Relaxed point defects in Sr3Al2N4 (Pnna)

Each is one defect in a periodic cell, named by the atoms that it adds and removes. Nearby atoms may have rearranged, and its site needn't be the most stable one. Unless it was free, the lattice is the bulk crystal's, which may come from another functional.

One N vacancy (Al16N31Sr24, net moment 1 μB), relaxed in r2SCAN:
71
Lattice="-5.9076 0 -9.5645 0 0 19.129 11.8153 9.981 9.5645" pbc="T T T"
N -3.811 1.426 -6.089
Al -1.954 2.523 -2.419
N -2.884 1.018 -1.677
N -0.772 3.536 -1.252
Sr 1.496 4.995 -0.891
Sr -2.32 1.535 0.777
Sr 5.108 8.201 0.774
N 2.155 3.553 1.251
Al 1.554 5.059 2.225
Al 0.944 2.593 2.455
Al -4.46 0.02 2.596
N 2.966 6.047 3.056
N 0.299 4.181 3.343
N 6.605 8.539 3.431
N -3.786 1.467 3.602
Sr 3.623 3.409 3.966
Sr 5.275 6.495 3.981
Sr 2.266 6.538 5.523
Sr 7.325 9.973 5.62
Sr 0.696 3.469 5.708
N -0.82 1.463 5.993
N 3.109 4.062 6.376
N 5.82 5.995 6.436
Al -1.51 0.016 6.985
Al -1.964 2.512 7.171
Al 4.896 7.504 7.184
Al 4.458 5.014 7.36
N -2.865 0.996 7.936
N 5.766 9.042 7.927
N -0.765 3.533 8.327
N 3.758 6.454 8.364
Sr 1.531 4.992 8.665
Sr 8.147 8.457 8.695
Sr 0.655 1.533 8.766
Sr -2.301 1.534 10.384
Sr 5.241 8.408 10.356
Sr 4.492 4.931 10.484
N 2.162 3.495 10.788
N 6.713 6.463 10.79
N 8.707 9.082 11.15
N 0.081 0.977 11.22
Al 1.501 4.957 11.767
Al 7.889 7.53 11.919
Al 0.98 2.49 11.974
N 0.1 4.02 12.704
N 2.812 5.92 12.758
N 6.73 8.517 13.137
Sr 3.732 3.381 13.532
Sr 5.212 6.545 13.54
Sr 10.26 9.915 13.455
Sr 0.718 3.414 15.135
Sr 2.298 6.48 15.193
Sr 7.346 9.963 15.275
N -0.805 1.464 15.55
N 9.614 8.528 15.59
N 3.095 4.048 15.983
N 5.801 6 16.008
Al -1.523 0.024 16.532
Al 4.899 7.511 16.745
Al 4.452 5.013 16.956
N 5.729 9.049 17.527
N 3.761 6.466 17.947
Sr 0.669 1.539 18.305
Sr 8.138 8.428 18.376
Sr 4.481 4.899 20.061
N 6.757 6.406 20.316
N 8.863 8.93 20.845
Al 7.878 7.447 21.518
Al 7.411 9.936 21.599
Sr 10.328 9.945 22.975
N 9.608 8.527 25.147
